Relaxed surfaces of InAl4As5 (P21)

Miller indices refer to the conventional cell with roughly a = 7.0 Å, b = 6.7 Å, c = 10.7 Å, beta = 109.1°. A slab's termination, or an adsorbate's site, needn't be the most stable one. Unless it was free, the lattice is the bulk crystal's, which may come from another functional.

A (001) slab (16 Al, 20 As and 4 In atoms), relaxed in r2SCAN+rVV10 with the first 16 atoms held:
40
Lattice="6.6655 0 0 0 7.0114 0 0 0 32.6363" pbc="T T F"
As 0.883 5.888 13.138
Al 0.001 1.153 13.271
Al 3.334 5.859 13.254
As 4.216 1.124 13.387
As 0.879 2.197 15.303
Al 3.335 2.297 15.341
As 4.028 4.651 15.27
In 6.66 4.669 15.288
As 4.201 1.146 17.335
Al 0.008 1.164 17.344
Al 3.338 5.853 17.295
As 0.882 5.894 17.434
As 4.215 4.62 19.215
Al 3.34 2.339 19.305
As 0.869 2.357 19.315
Al 0.005 4.662 19.355
As 4.144 4.753 7.045
As 0.807 2.249 7.066
Al 3.081 2.709 7.674
Al 6.406 4.292 7.711
As 4.205 1.096 9.078
Al 0.018 1.194 9.132
Al 3.35 5.805 9.11
As 0.861 5.871 9.184
As 0.682 2.344 11.229
In 3.322 2.343 11.25
Al 6.662 4.711 11.198
As 4.2 4.825 11.212
Al 6.658 1.208 21.297
As 4.197 1.321 21.367
In 3.325 5.847 21.35
As 0.684 5.855 21.391
As 0.868 2.386 23.268
Al 3.329 2.311 23.462
As 4.21 4.611 23.527
Al 0.023 4.684 23.47
In 6.361 0.785 24.981
Al 3.021 6.161 24.953
As 3.909 1.277 25.606
As 0.804 5.556 25.622

A (001) slab (16 Al, 20 As and 4 In atoms), relaxed in r2SCAN+rVV10 with the first 19 atoms held:
40
Lattice="6.6655 0 0 0 7.0114 0 0 0 32.7068" pbc="T T F"
As 4.201 1.146 11.367
Al 0.008 1.164 11.377
As 0.882 5.894 11.467
As 4.215 4.62 13.248
Al 3.34 2.339 13.338
As 0.869 2.357 13.348
Al 0.005 4.662 13.387
Al 0.002 1.206 15.341
As 4.212 1.306 15.379
In 3.327 5.845 15.395
As 0.696 5.864 15.412
As 0.883 2.379 17.295
Al 3.334 2.35 17.411
Al 0.001 4.656 17.428
As 4.216 4.627 17.544
As 4.028 1.142 19.428
In 6.66 1.161 19.445
As 0.879 5.7 19.46
Al 3.335 5.8 19.499
As 0.819 5.766 6.96
As 4.155 1.256 7.192
Al 6.427 0.739 7.769
Al 3.038 6.225 7.753
In 0.018 4.707 9.249
As 0.886 2.213 9.333
Al 3.373 2.244 9.296
As 4.03 4.637 9.305
Al 3.341 5.848 11.342
Al 3.332 2.343 21.443
Al 0.007 4.669 21.497
As 4.191 4.659 21.503
As 0.867 2.371 21.611
As 4.202 1.107 23.384
Al 3.366 5.812 23.542
As 0.863 5.871 23.496
Al 0.002 1.189 23.602
Al 6.361 4.343 25.006
In 3.025 2.706 25.1
As 4.146 4.953 25.701
As 0.572 2.23 25.751
